Relaxed structures from a DFT study of an O vacancy near the interface of monoclinic HfO2(001) on amorphous SiO2

They can include metastable forms and reference structures, such as a clean host or a free molecule. Learned potentials proposed many of the starting structures, and made any amorphous part.

A periodic cell (Hf100O355Si78, charge +1, net moment 1 μB), relaxed in HSE06:
533
Lattice="11.5873 11.5557 0 -11.3424 11.5557 0 0 0 26.6217" pbc="T T T"
O 0.532 4.084 0.05
O -0.974 1.842 0.113
O 2.885 8.635 0.103
O -3.527 8.841 0.102
O 7.951 8.835 0.117
O -8.006 11.332 0.104
O 3.449 11.321 0.092
O -0.842 13.385 0.114
O 0.646 15.637 0.065
O 3.006 20.203 0.1
O 1.177 6.733 0.215
O 1.304 18.301 0.22
O -5.18 15.704 0.314
O 6.285 15.704 0.311
O -1.834 5.3 0.514
O 0.595 9.306 0.508
O -8.55 13.861 0.516
O 2.907 13.851 0.515
O -1.698 16.862 0.538
O 0.719 20.872 0.523
O -3.876 11.83 0.61
O 7.58 11.81 0.634
Hf -5.764 11.419 0.657
Hf 5.691 11.399 0.675
O -6.012 7.022 0.761
O 5.46 7.015 0.781
Hf 3.55 6.78 0.971
Hf -1.464 9.015 0.965
Hf 3.666 18.34 0.95
Hf -1.335 20.576 0.985
Hf 0.786 2.234 1.221
Hf -3.704 4.49 1.25
Hf 0.911 13.792 1.224
Hf -3.582 16.049 1.255
Hf 9.249 12.347 1.413
Hf -2.213 12.351 1.408
Hf -6.615 14.745 1.375
Hf 4.851 14.749 1.386
Hf 0.128 5.588 1.577
Hf -9.052 10.103 1.562
Hf 2.408 10.101 1.551
Hf 0.255 17.148 1.591
Hf -4.647 8.005 1.671
Hf 6.83 7.996 1.686
O 3.628 4.898 1.776
O -10.138 11.878 1.794
O 1.318 11.872 1.78
O 8.433 14.242 1.823
O -3.023 14.25 1.824
O 3.74 16.458 1.762
O -5.617 9.746 1.883
O 5.859 9.733 1.899
O -0.836 7.354 2.003
O -0.704 18.917 2.024
O -5.87 13.012 2.349
O -1.337 10.696 2.4
O 10.134 10.697 2.416
O 5.597 13.01 2.37
O 0.911 3.781 2.542
O -3.722 6.175 2.458
O 1.033 15.337 2.547
O -3.589 17.728 2.477
O -8.178 8.362 2.578
O 3.289 8.363 2.579
O -0.64 1.75 2.737
O -2.848 8.674 2.717
O 8.624 8.674 2.738
O -0.516 13.306 2.744
O 1.684 6.273 2.817
O -7.615 10.964 2.81
O 3.859 10.964 2.784
O -5.031 15.582 2.834
O 6.428 15.581 2.827
O 1.804 17.831 2.827
O -1.143 5.117 3.222
O -7.797 14.406 3.232
O 3.666 14.409 3.226
O -1.011 16.677 3.24
O 1.246 9.739 3.267
O -3.201 12.118 3.283
O 8.272 12.115 3.298
O 1.369 21.294 3.278
O -5.572 7.59 3.491
O 5.896 7.585 3.505
Hf 0.339 11.557 3.649
Hf 2.63 4.619 3.69
Hf -1.971 6.972 3.703
Hf 4.841 9.351 3.748
Hf -11.126 11.559 3.657
Hf 7.268 13.849 3.684
Hf -4.193 13.852 3.688
Hf 2.748 16.174 3.691
Hf -1.841 18.527 3.721
Hf -6.624 9.354 3.751
Hf -7.369 12.614 4.036
Hf 4.097 12.61 4.026
Hf -0.604 3.356 4.149
Hf 1.77 7.935 4.127
Hf -2.798 10.306 4.094
Hf 8.674 10.305 4.113
Hf 1.897 19.491 4.134
Hf -5.145 5.696 4.166
Hf -0.481 14.911 4.158
Hf -5.02 17.248 4.181
O -9.402 12.342 4.427
O 2.061 12.345 4.41
O -2.606 3.039 4.511
O 4.327 5.396 4.488
O -4.807 10.035 4.466
O 6.665 10.03 4.472
O -2.485 14.597 4.52
O 4.447 16.954 4.477
O -0.239 7.562 4.565
O -0.108 19.11 4.59
O -0.921 10.559 5.046
O -5.48 12.878 5.038
O 5.99 12.87 5.042
O 1.308 3.638 5.1
O -3.249 5.935 5.11
O 10.554 10.552 5.07
O 1.43 15.196 5.102
O -3.121 17.489 5.132
O -7.817 8.252 5.168
O 3.647 8.25 5.166
O -0.315 1.466 5.327
O -0.187 13.025 5.339
O 2.07 6.083 5.408
O -2.512 8.391 5.373
O -7.076 10.718 5.372
O 4.383 10.721 5.35
O -4.737 15.335 5.398
O 6.73 15.335 5.379
O 2.193 17.634 5.417
O -2.376 19.941 5.396
O -0.964 4.393 5.948
O 1.366 8.982 5.912
O -3.182 11.307 5.926
O 8.289 11.301 5.948
O -7.742 13.604 5.916
O 3.722 13.601 5.897
O 1.495 20.536 5.928
O -5.505 6.597 6.049
O -0.84 15.944 5.967
O 5.966 6.596 6.065
Hf 1.594 1.746 6.275
Hf -2.979 4.06 6.332
Hf -0.61 8.637 6.333
Hf -5.174 10.963 6.303
Hf 6.288 10.963 6.296
Hf 1.722 13.293 6.276
Hf -2.857 15.616 6.349
Hf 3.935 6.369 6.372
Hf 4.059 17.911 6.367
Hf -0.475 20.179 6.354
Hf 3.11 9.658 6.742
Hf -1.437 11.98 6.71
Hf 10.038 11.978 6.723
Hf -6.02 14.306 6.724
Hf 5.448 14.301 6.707
Hf 0.773 5.085 6.769
Hf -3.768 7.362 6.784
Hf -8.347 9.651 6.752
Hf 0.902 16.623 6.784
Hf -3.633 18.907 6.802
O 2.141 11.448 7.045
O 4.363 4.531 7.142
O -4.753 9.133 7.12
O 6.736 9.132 7.12
O -9.304 11.45 7.061
O -2.367 13.798 7.145
O 9.111 13.795 7.146
O 4.488 16.08 7.125
O -0.149 6.875 7.233
O -0.005 18.421 7.267
O -0.589 10.288 7.644
O 1.648 3.377 7.71
O -5.138 12.605 7.67
O 6.349 12.604 7.667
O 1.772 14.912 7.704
O -0.446 21.832 7.679
O -2.898 5.668 7.751
O -7.457 7.952 7.78
O 4.012 7.969 7.772
O -2.754 17.215 7.788
O 0.117 1.302 7.906
O 4.796 10.519 7.931
O 0.227 12.844 7.947
O 2.451 5.932 8.028
O -2.118 8.208 8.041
O -6.678 10.514 7.971
O -4.317 15.186 8
O 7.155 15.179 7.975
O 2.579 17.471 8.034
O -1.968 19.75 8.07
O 1.999 9.298 8.498
O -2.522 11.643 8.525
O 4.408 13.973 8.525
O 2.134 20.844 8.517
O -0.325 4.73 8.594
O 8.992 11.639 8.574
O -7.059 13.984 8.575
O -0.171 16.272 8.634
O -4.793 7.047 8.685
O 6.686 7.048 8.691
Hf 5.686 8.816 8.942
Hf -10.369 11.102 8.852
Hf 1.084 11.11 8.87
Hf -3.432 13.434 8.905
Hf 8.034 13.424 8.898
Hf 3.45 15.747 8.949
Hf 3.333 4.226 8.954
Hf -5.8 8.808 8.97
Hf -1.235 6.534 9.056
Hf -1.09 18.067 9.081
Hf 0.14 2.923 9.323
Hf -6.638 12.139 9.305
Hf 4.837 12.144 9.286
Hf -4.351 5.205 9.4
Hf 2.487 7.565 9.446
Hf -2.107 9.843 9.368
Hf 9.41 9.819 9.404
Hf 0.278 14.438 9.363
Hf -4.226 16.772 9.437
Hf 2.657 19.091 9.443
O -8.636 11.788 9.71
O 2.839 11.788 9.666
O 7.426 9.539 9.761
O -4.101 9.568 9.753
O 5.237 16.438 9.82
O -6.24 16.482 9.832
O -1.822 2.416 9.898
O 0.52 7.111 9.927
O -1.71 13.994 9.88
O 0.676 18.665 9.984
O -0.227 10.133 10.2
O 2.016 3.164 10.291
O -4.763 12.41 10.269
O 6.739 12.376 10.261
O 2.143 14.716 10.284
O -0.045 21.689 10.281
O 0.44 1.038 10.415
O -2.488 5.363 10.351
O -7.032 7.732 10.411
O 4.423 7.748 10.382
O -2.364 16.959 10.419
O 5.162 10.224 10.514
O 0.588 12.538 10.538
O 7.46 14.844 10.512
O -3.994 14.864 10.54
O 2.83 5.598 10.616
O -6.372 10.207 10.598
O 2.979 17.129 10.606
O -1.792 7.92 10.75
O -1.587 19.507 10.78
O 2.11 8.843 11.103
O -7.024 13.109 11.128
O 4.453 13.17 11.051
O 2.276 20.382 11.1
O -0.206 3.883 11.23
O -2.52 10.946 11.159
O -0.089 15.395 11.248
O 9.053 10.869 11.26
Hf -9.05 12.893 11.436
O -4.716 6.105 11.504
Hf 2.447 12.749 11.515
O -4.617 17.698 11.503
Hf -2.257 3.674 11.561
Hf 4.717 5.953 11.595
Hf 7.091 10.447 11.634
Hf -4.439 10.476 11.629
Hf -2.114 15.183 11.599
Hf 4.875 17.413 11.602
Hf 0.11 8.259 11.713
Hf 0.317 19.801 11.706
Hf -0.722 11.536 11.829
Hf 10.795 11.722 11.769
Hf 6.264 13.734 11.789
Hf -5.204 13.776 11.804
Hf 3.857 9.475 11.89
Hf 1.537 4.634 12.033
Hf -7.618 9.362 12.012
Hf 1.686 16.111 11.986
Hf -3.069 7.066 12.409
O -4.025 8.77 12.403
O 7.556 8.751 12.418
O 3.038 11.144 12.359
O -6.302 15.468 12.422
Hf -2.922 18.567 12.398
O -8.674 11.088 12.453
O 5.168 15.398 12.465
O 1.644 18.377 12.532
O 1.471 6.87 12.562
O -0.465 9.841 12.706
O 2.586 2.963 12.821
O -1.717 13.195 12.813
O 9.79 13.23 12.825
O 2.67 14.418 12.817
O 0.217 21.675 12.839
O 0.812 0.843 12.897
O -4.162 12.231 12.905
O 7.364 12.236 12.875
O -7.375 7.539 12.969
O 4.01 7.725 12.992
O 7.757 14.64 13.017
O -2.128 4.987 13.064
O 5.479 10.527 13.071
O -6.134 10.575 13.136
O 0.81 12.193 13.138
O -3.71 14.632 13.053
O -1.942 16.537 13.074
O 3.304 5.404 13.248
O -0.981 7.098 13.193
O 3.421 16.81 13.22
O -0.804 18.683 13.183
Si -10.003 10.892 13.51
Si 4.114 14.695 13.523
Si -7.311 14.783 13.52
O 0.453 4.798 13.649
Si 2.727 6.892 13.582
O 4.911 13.173 13.574
O -6.493 13.279 13.609
Si 8.382 13.285 13.645
O 0.623 16.338 13.62
Si 2.889 18.303 13.568
Si -3.101 13.256 13.667
Si -0.896 5.604 13.942
Si -0.701 17.17 13.931
O 2.297 20.858 13.87
Si 5.154 11.629 14.216
O 1.593 9.803 14.255
Si -6.33 11.731 14.258
O -3.394 6.958 14.379
O -3.292 18.408 14.362
Si 0.824 11.268 14.455
O 3.93 11.044 15.045
O -7.352 15.218 15.025
O 2.303 7.396 15.057
O -0.676 11.008 15.059
O -10.141 11.314 15.117
O -7.666 11.454 15.07
O 4.01 15.048 15.052
O 2.516 18.669 15.096
O -3.165 13.221 15.287
O 8.331 13.262 15.263
Si 1.928 20.168 15.33
O -5.224 11.782 15.415
O 6.259 11.843 15.359
O -1.092 5.373 15.533
Si 1.615 8.79 15.533
O -0.846 16.985 15.531
O -2.497 9.114 15.601
O 0.344 20.19 15.588
O 1.644 11.95 15.695
O -2.291 20.407 15.738
Si -3.249 7.674 15.8
Si -3.165 19.038 15.825
Si -0.909 21.211 15.917
O 0.075 8.638 15.971
Si -1.098 9.772 16.031
Si -8.845 11.065 16.075
Si 7.008 12.975 16.216
Si 2.911 11.117 16.278
Si -4.46 12.915 16.27
O 6.72 7.802 16.416
O -4.712 7.875 16.426
O -8.872 9.48 16.443
O 6.13 14.332 16.421
O -5.361 14.257 16.474
Si -6.737 15.124 16.502
Si 4.718 15.145 16.487
O 2.469 9.592 16.66
O 4.852 16.724 16.769
O 4.806 5.103 16.926
O -2.46 6.875 16.994
O -2.498 18.129 17.014
Si -1.244 5.82 17.079
Si -1.114 17.312 17.092
O -8.704 11.895 17.413
O -7.9 14.437 17.368
O -0.774 21.747 17.437
O -1.188 10.342 17.52
O 3.561 11.866 17.533
O 3.668 14.512 17.524
O 0.123 6.521 17.58
O -6.927 7.716 17.635
O 0.125 18.209 17.643
O 4.527 7.693 17.652
O -4.141 12.302 17.727
O 7.319 12.348 17.664
Si -5.418 8.311 17.794
Si 6.032 8.318 17.766
O 6.274 9.909 17.8
O -5.169 9.895 17.914
Si 4.246 17.722 17.901
Si 4.168 6.143 17.995
O 2.654 17.593 18.035
O 2.588 5.94 18.128
O -1.5 4.645 18.205
O -1.227 16.085 18.181
Si -8.49 13.248 18.262
Si 3.239 13.217 18.37
Si 7.066 11.053 18.632
O 1.67 13.222 18.717
O 1.395 2.043 18.821
Si 1.167 6.301 18.785
Si -4.416 11.053 18.758
Si 1.267 17.964 18.764
Si 10.165 10.551 18.957
Si -1.367 10.581 19.092
O 8.55 10.611 19.128
O -4.868 7.663 19.185
O 6.602 7.756 19.189
O 10.888 11.944 19.324
O 4.978 17.235 19.256
O 4.896 5.752 19.376
O -2.967 10.663 19.38
O -7.407 13.013 19.408
O -0.576 11.927 19.486
O 1.471 19.294 19.634
Si -0.837 4.366 19.693
O 0.61 5.096 19.706
O 1.308 7.64 19.657
O 4.175 13.219 19.665
Si -0.591 15.886 19.692
O 0.77 16.764 19.724
Si 0.285 1.533 19.884
O -0.683 9.371 19.924
O 6.075 11.356 19.871
Si 0.568 12.988 19.884
O -0.57 20.968 19.936
Si -5.41 6.41 20.046
O -5.462 11.344 19.954
O -0.66 2.816 20.095
Si 6.115 6.515 20.099
O -0.219 14.373 20.072
O -4.185 5.408 20.305
O -3.982 17.083 20.311
Si 0.747 8.872 20.506
O -9.631 10.14 20.464
O 1.869 10.052 20.453
Si 0.868 20.488 20.509
Si -6.574 12.324 20.592
Si 5.021 12.287 20.666
O -1.735 4.96 20.897
O -1.585 16.376 20.873
O 1.385 12.49 21.211
O -10.246 12.555 21.202
O -5.664 13.423 21.324
Si -3.201 5.034 21.532
O -6.057 6.805 21.485
O 3.879 11.468 21.515
O -7.71 11.626 21.543
O 5.989 13.247 21.516
Si -3.041 16.566 21.515
O 5.5 6.924 21.551
Si 2.273 11.166 21.574
Si -9.304 11.271 21.586
O 5.329 15.726 22.001
O -6.155 15.851 21.982
O 0.558 8.454 22.062
O -3.658 15.148 22.069
O 7.862 15.161 22.149
O 0.688 20.045 22.059
Si -5.177 14.601 22.286
Si 6.371 14.543 22.374
Si 5.032 5.783 22.6
Si 5.128 17.233 22.572
O -3.235 6.221 22.654
O -3.04 17.709 22.689
O 1.794 10.549 23.016
O -9.766 10.635 23.026
O 3.541 5.91 23.144
O 3.639 17.352 23.116
Si 0.786 9.309 23.411
Si 0.872 20.901 23.416
O -5.356 13.983 23.785
O -5.491 5.832 23.859
O 6.184 14.016 23.904
O -5.335 17.415 23.886
Si -4.102 6.611 23.978
O -0.634 9.825 23.959
Si -3.925 18.157 23.987
O -0.568 21.364 23.962
O 7.163 8.169 24.248
O -4.381 8.169 24.254
O -1.21 12.251 24.337
O 10.264 12.253 24.342
O -0.218 2.979 24.419
O 1.711 4.679 24.355
O -0.132 14.541 24.43
O 1.834 16.188 24.382
O -3.153 10.378 24.478
O 8.284 10.423 24.512
Si 3.218 5.18 24.562
O 1.355 8.378 24.601
O -7.846 12.981 24.58
O 3.658 12.979 24.591
Si 3.336 16.706 24.576
O 1.468 19.983 24.605
O -0.752 5.495 24.754
Si -1.634 10.753 24.797
Si 9.813 10.766 24.813
Si -6.556 13.972 24.849
O -0.614 17.065 24.772
Si 4.936 13.975 24.904
O -7.197 15.441 24.883
O 4.271 15.433 24.955
Si 0.337 4.357 25.061
Si 0.449 15.904 25.077
Si -0.37 1.614 25.218
Si -0.252 13.164 25.212
O -3.318 6.029 25.275
Si -4.182 9.412 25.283
Si 7.291 9.407 25.299
O -3.178 17.581 25.308
O -5.502 10.217 25.699
O 5.954 10.179 25.725
O -10.216 12.637 25.707
O 1.254 12.638 25.675
O 3.56 17.76 25.719
Si -1.785 6.21 25.761
O 3.449 6.179 25.751
Si -1.644 17.772 25.787
O -1.327 7.715 26.006
Si 2.889 12.649 25.98
Si -8.576 12.653 25.988
O -1.187 19.277 26.026
Si 1.389 8.209 26.198
Si 1.507 19.78 26.2
O -6.13 13.388 26.324
O -1.486 10.756 26.417
O 9.979 10.765 26.432
O 5.338 13.373 26.375
